Relaxed structures: amorphous C82B10H8 at 2.268 g/cm³

A learned potential made each cell by melting and quenching, and DFT then relaxed it at 0 K.

A cell of the glass, at a fixed density (B11C89H9), relaxed in r2SCAN+rVV10:
109
Lattice="9.5696 0 0 0 9.5696 0 0 0 9.5696" pbc="T T T"
B 6.471 6.863 0.12
C 4.423 8.139 0.194
B 2.103 9.191 0.152
C 1.074 4.997 0.276
C 9.328 4.269 0.445
C 6.229 2.056 0.485
C 4.992 1.371 0.572
C 8.108 5.137 0.566
C 1.396 6.44 0.599
H 7.259 4.464 0.739
H 2.265 3.169 0.787
C 2.405 4.248 0.769
C 0.817 8.734 0.796
C 9.082 1.3 0.921
C 0.62 7.434 1.23
H 9.365 3.67 1.349
C 9.324 9.543 1.284
C 4.745 8.582 1.602
C 6.353 6.629 1.697
C 4.947 0.557 1.801
C 6.809 2.041 1.853
B 7.904 6.11 1.891
C 8.315 1.916 1.992
C 6.088 8.004 1.98
C 8.42 8.716 2.04
C 5.422 5.523 2.168
C 9.027 7.32 2.196
C 7.04 8.979 2.21
C 2.857 4.67 2.283
C 3.985 5.695 2.319
H 1.268 1.372 2.416
C 6.33 0.706 2.456
C 6.202 4.471 2.668
C 3.815 8.229 2.677
C 3.399 6.895 2.816
C 5.923 3.039 2.893
C 1.638 5.307 2.94
C 4.099 0.985 2.956
B 2.935 3.306 3.049
C 7.633 5.111 3.087
C 8.904 1.659 3.247
C 2.052 6.612 3.305
C 0.825 1.669 3.37
C 4.247 2.467 3.36
C 0.617 4.32 3.372
C 8.784 4.22 3.541
C 3.537 9.386 3.473
C 9.466 7.304 3.721
C 1.475 3.073 3.751
B 6.317 0.918 4.041
H 1.166 0.947 4.114
C 1.32 7.534 4.077
B 6.629 2.772 4.287
C 7.421 6.028 4.296
B 7.985 1.558 4.488
C 8.123 3.294 4.525
C 8.552 6.845 4.624
C 3.259 9.017 4.846
C 4.226 2.803 4.952
C 6.319 5.982 5.038
C 2.193 8.186 5.138
C 5.734 0.121 5.25
C 1.682 3.208 5.249
C 5.559 2.937 5.393
C 5.197 5.937 5.613
C 8.129 0.525 5.668
C 3.006 2.992 5.749
H 8.735 6.995 5.67
C 4.467 9.202 5.689
C 8.578 3.476 5.867
H 0.695 0.499 5.967
C 6.899 9.462 6.052
C 9.312 0.035 6.206
B 0.508 3.564 6.199
C 4.113 5.909 6.287
C 6.167 3.078 6.64
B 2.163 7.659 6.642
C 7.594 3.312 6.864
C 3.062 6.237 6.978
C 9.288 8.437 6.995
C 4.427 8.741 7.037
C 6.873 8.522 7.118
C 3.042 2.744 7.186
C 0.755 7.455 7.21
C 8.087 7.918 7.497
C 3.212 8.298 7.603
C 0.753 3.736 7.75
C 5.604 8.324 7.691
C 5.614 2.696 7.844
C 0.238 6.331 7.819
B 4.191 2.301 8.04
C 1.866 2.79 7.967
C 8.422 6.635 8.133
C 7.844 3.145 8.238
C 1.135 5.162 8.275
C 2.604 5.65 8.254
H 9.231 1.156 8.407
C 9.216 3.269 8.794
C 6.62 2.67 8.85
C 1.58 1.835 8.966
C 5.538 7.832 9.015
C 7.666 6.087 9.123
C 3.09 8.092 9.085
C 0.061 1.824 9.193
B 3.436 4.708 9.214
C 3.907 1.5 9.291
H 4.622 4.678 9.254
C 2.428 6.757 9.306
C 2.577 1.034 9.538

A cell of the glass, at a fixed density (B10C85H8), relaxed in r2SCAN+rVV10:
103
Lattice="9.4074 0 0 0 9.4074 0 0 0 9.4074" pbc="T T T"
C 7.007 8.71 0.048
B 1.552 9.174 0.024
C 0.548 3.171 0.141
C 4.627 6.644 0.072
C 2.909 8.372 0.067
C 4.081 1.982 0.193
H 7.79 5.351 0.35
H 9.105 0.687 0.548
C 5.099 1.041 0.488
C 7.093 6.194 0.497
C 1.165 6.681 0.545
C 1.238 5.254 0.72
C 7.733 2.632 0.96
C 2.285 7.406 0.973
C 5.501 3.977 1.079
C 0.535 0.374 1.161
C 3.193 2.501 1.17
C 1.754 2.879 1.21
C 8.9 3.233 1.303
C 4.171 6.137 1.258
C 7.085 8.713 1.398
C 5.264 0.788 1.84
B 6.475 3.028 1.78
B 1.404 1.44 1.86
C 1.425 4.258 2.015
C 4.786 4.952 1.966
C 6.895 6.229 2.039
C 8.221 8.107 2.014
C 3.21 6.957 2.059
C 9.382 8.805 2.157
C 6.185 9.276 2.3
C 3.799 2.686 2.535
C 5.063 1.967 2.647
C 0.003 3.871 2.566
H 8.828 4.79 2.739
C 5.928 5.546 2.762
C 7.859 6.971 2.765
C 2.145 0.86 3.006
C 3.866 4.121 2.987
C 6.272 2.514 3.247
C 2.4 4.747 3.176
C 2.607 6.22 3.179
B 3.896 7.724 3.296
C 0.56 8.513 3.386
B 3.251 1.615 3.584
C 1.805 9.063 3.583
C 6.094 9.006 3.745
C 7.1 1.797 4.148
B 9.366 3.188 4.133
C 5.829 5.195 4.129
C 8.298 6.948 4.086
C 5.141 8.099 4.147
B 4.781 4.114 4.286
C 2.515 6.814 4.438
C 9.336 7.819 4.421
C 2.716 8.319 4.363
C 1.92 4.627 4.646
C 6.632 0.525 4.655
C 8.248 2.357 4.808
C 3.691 1.145 4.953
C 0.989 3.696 5.154
C 3.582 9.151 5.186
C 6.55 5.604 5.27
C 7.681 6.414 5.274
C 2.231 5.745 5.406
C 4.596 3.405 5.64
C 4.707 8.216 5.613
C 4.037 2.111 5.915
H 4.287 7.279 5.991
B 9.373 7.962 5.964
C 6.52 0.339 6.061
C 8.301 2.059 6.224
C 8.239 7.001 6.433
H 1.288 0.342 6.535
C 5.987 5.273 6.539
C 0.783 3.643 6.594
C 5.595 8.836 6.584
C 5.111 4.141 6.717
C 7.295 1.239 6.855
C 2.102 5.749 6.917
C 0.729 8.886 6.901
C 9.257 2.668 7.094
C 3.72 1.76 7.233
H 3.119 5.654 7.343
H 1.773 6.727 7.271
H 3.13 0.868 7.421
C 1.26 4.619 7.528
C 6.402 6.019 7.641
C 7.516 6.857 7.618
B 5.171 8.811 8.039
C 4.949 3.683 8.062
C 7.019 1.335 8.217
C 0.746 8.612 8.233
C 4.159 2.514 8.264
C 9.13 2.491 8.482
C 6.037 0.393 8.882
C 4.129 7.947 8.932
C 7.876 2.129 9.01
C 1 4.49 8.97
C 5.85 5.844 9.011
C 7.811 7.397 9.009
C 5.459 4.391 9.148
B 0.069 7.459 9.062

A cell of the glass, at a fixed density (B10C85H8), relaxed in r2SCAN+rVV10:
103
Lattice="9.4074 0 0 0 9.4074 0 0 0 9.4074" pbc="T T T"
C 0.557 8.012 0.055
C 2.207 0.605 0.163
B 3.673 5.091 0.233
H 7.637 1.686 0.277
C 5.237 5.29 0.264
H 4.026 2.91 0.609
C 8.404 5.04 0.638
B 4.799 8.11 0.625
C 6.679 1.972 0.709
C 3.39 7.333 0.774
B 7.02 6.834 1.006
C 5.69 0.893 1.139
C 0.4 5.053 1.077
C 2.887 5.883 1.319
C 5.825 5.853 1.426
C 1.039 7.615 1.518
C 1.353 6.063 1.553
C 7.173 8.176 1.63
B 2.385 0.452 1.736
C 5.77 8.79 1.668
C 6.63 3.084 1.758
B 7.384 4.525 1.798
C 2.534 8.149 1.753
C 4.865 1.584 2.154
C 3.567 1.291 2.439
C 8.154 8.731 2.367
C 0.916 0.484 2.488
C 3.566 5.342 2.514
C 5.66 2.683 2.644
C 0.744 4.994 2.56
C 4.949 5.587 2.603
C 0.211 8.455 2.58
C 0.327 1.538 3.14
C 1.622 3.931 3.149
C 7.788 5.281 3.202
C 2.978 7.948 3.193
C 5.411 8.706 3.176
H 3.282 1.81 3.334
C 7.677 0.255 3.356
C 2.933 4.414 3.423
C 1.273 2.623 3.63
H 5.407 3.182 3.554
C 9.093 5.519 3.55
C 8.485 1.257 3.856
C 5.456 5.331 3.868
C 4.273 8.203 3.852
C 6.438 9.279 3.945
C 1.988 7.593 4.081
C 0.548 7.934 4.096
C 6.801 5.665 4.152
C 3.576 3.974 4.612
C 1.949 2.082 4.767
C 0.013 6.416 4.824
C 4.791 4.61 4.89
C 7.984 1.955 5.001
H 9.401 3.534 5.022
C 2.311 6.851 5.234
C 0.595 9.037 5.233
C 6.252 0.17 5.293
C 4.353 8.078 5.347
C 1.47 0.84 5.405
C 2.992 2.914 5.422
C 8.5 3.146 5.461
B 6.971 6.167 5.542
C 1.244 6.053 5.618
C 6.949 1.3 5.748
C 3.437 7.167 5.999
B 5.685 4.55 6.109
C 5.288 8.88 6.063
C 8.344 6.546 6.154
H 5.969 6.069 6.295
B 7.693 3.939 6.431
C 0.278 8.58 6.619
C 3.392 2.644 6.745
C 1.766 0.852 6.782
C 1.348 5.24 6.772
C 6.396 1.866 6.901
C 6.506 3.26 7.057
C 8.162 5.265 7.103
C 8.913 7.555 7.151
C 3.398 6.539 7.29
C 2.705 1.621 7.404
C 2.575 5.4 7.445
C 5.314 9.161 7.494
C 1.051 9.328 7.521
C 5.406 4.096 7.569
B 0.164 4.817 7.7
C 5.81 1.019 7.856
C 4.098 3.404 7.87
C 7.248 5.61 8.233
C 3.012 4.401 8.432
C 5.978 5.078 8.511
C 4.71 8.425 8.533
C 9.01 7.309 8.637
B 3.667 7.371 8.562
H 2.173 3.776 8.736
C 2.976 1.464 8.782
C 1.247 9.139 8.887
C 4.158 2.373 9.07
C 5.482 1.577 9.192
C 0.041 4.255 9.233
C 7.945 6.372 9.252
H 0.024 3.167 9.354

A cell of the glass, at a fixed density (B10C85H8), relaxed in r2SCAN+rVV10:
103
Lattice="9.4074 0 0 0 9.4074 0 0 0 9.4074" pbc="T T T"
C 4.42 4.518 0.022
C 6.429 0.584 0.108
C 3.725 5.745 0.097
C 0.148 3.613 0.167
C 8.059 3.775 0.177
C 2.156 8.092 0.426
C 1.395 9.344 0.426
H 2.006 2.867 0.702
C 4.017 0.847 0.778
C 0.946 2.819 0.946
C 5.321 0.551 1.007
C 7.571 0.763 1.044
H 7.497 5.911 1.056
C 8.258 8.862 1.073
C 7.143 3.123 1.168
C 4.723 3.995 1.284
C 3.117 6.132 1.382
C 2.477 7.38 1.544
H 3.382 0.792 1.668
C 7.809 1.929 1.708
C 5.823 3.185 1.686
C 1.199 0.58 1.762
C 0.627 1.843 1.912
H 9.26 6.015 1.891
C 7.753 7.89 1.921
B 8.102 6.362 2.038
B 6.138 0.39 2.373
C 3.869 4.193 2.398
C 3.04 5.276 2.544
C 6.664 8.406 2.727
C 8.808 2.089 2.801
C 1.923 7.817 2.773
C 1.21 9.038 2.815
C 5.321 2.57 2.954
H 0.101 4.119 3.11
C 7.314 5.677 3.209
C 4.142 3.175 3.35
C 8.698 3.506 3.532
C 5.707 1.307 3.569
C 7.457 4.35 3.623
C 5.917 7.755 3.734
B 8.673 0.899 3.81
C 2.365 5.622 3.811
C 0.286 9.243 3.816
C 1.901 6.95 3.906
C 6.195 6.364 3.992
C 4.568 0.45 4.166
C 3.217 2.61 4.27
C 4.835 8.475 4.454
C 3.424 1.224 4.622
B 6.377 4.187 4.736
C 2.06 3.279 4.787
C 0.162 8.281 4.777
C 6.446 1.403 4.912
C 1.908 4.738 4.908
C 5.635 5.487 4.919
C 7.698 0.865 4.976
C 1.111 7.317 5
B 8.968 3.187 5.079
C 0.963 2.613 5.401
C 2.629 0.727 5.631
B 4.083 7.936 5.744
H 8.13 6.207 5.791
C 8.611 8.271 5.802
H 3.877 4.891 5.934
C 8.003 0.037 6.134
C 5.823 2.069 6.066
C 6.392 3.439 6.147
C 1.22 5.175 6.113
B 1.376 1.393 6.185
C 7.914 3.52 6.18
C 4.806 5.424 6.17
C 0.847 6.628 6.294
C 8.687 6.9 6.431
C 3.198 9.053 6.411
C 4.434 6.734 6.844
C 4.844 1.625 6.899
C 4.528 0.159 6.978
C 5.573 4.432 7.136
C 8.526 4.128 7.223
C 0.564 4.411 7.258
C 5.649 7.399 7.481
B 2.154 8.803 7.532
C 7.829 0.325 7.554
C 0.91 0.835 7.609
C 1.14 7.501 7.636
C 5.55 8.807 7.554
C 6.586 5.216 7.935
C 6.767 6.598 7.922
C 8.241 7.002 7.861
C 4.269 2.413 7.994
C 6.612 0.143 8.234
C 9.052 0.44 8.2
C 4.698 3.719 8.181
B 3.541 6.629 8.226
C 7.704 4.405 8.394
C 0.983 4.252 8.538
C 2.412 7.599 8.512
C 9.309 7.619 8.462
C 1.95 0.72 8.618
H 2.018 4.4 8.807
B 3.377 1.393 8.89
C 9.283 8.848 9.376
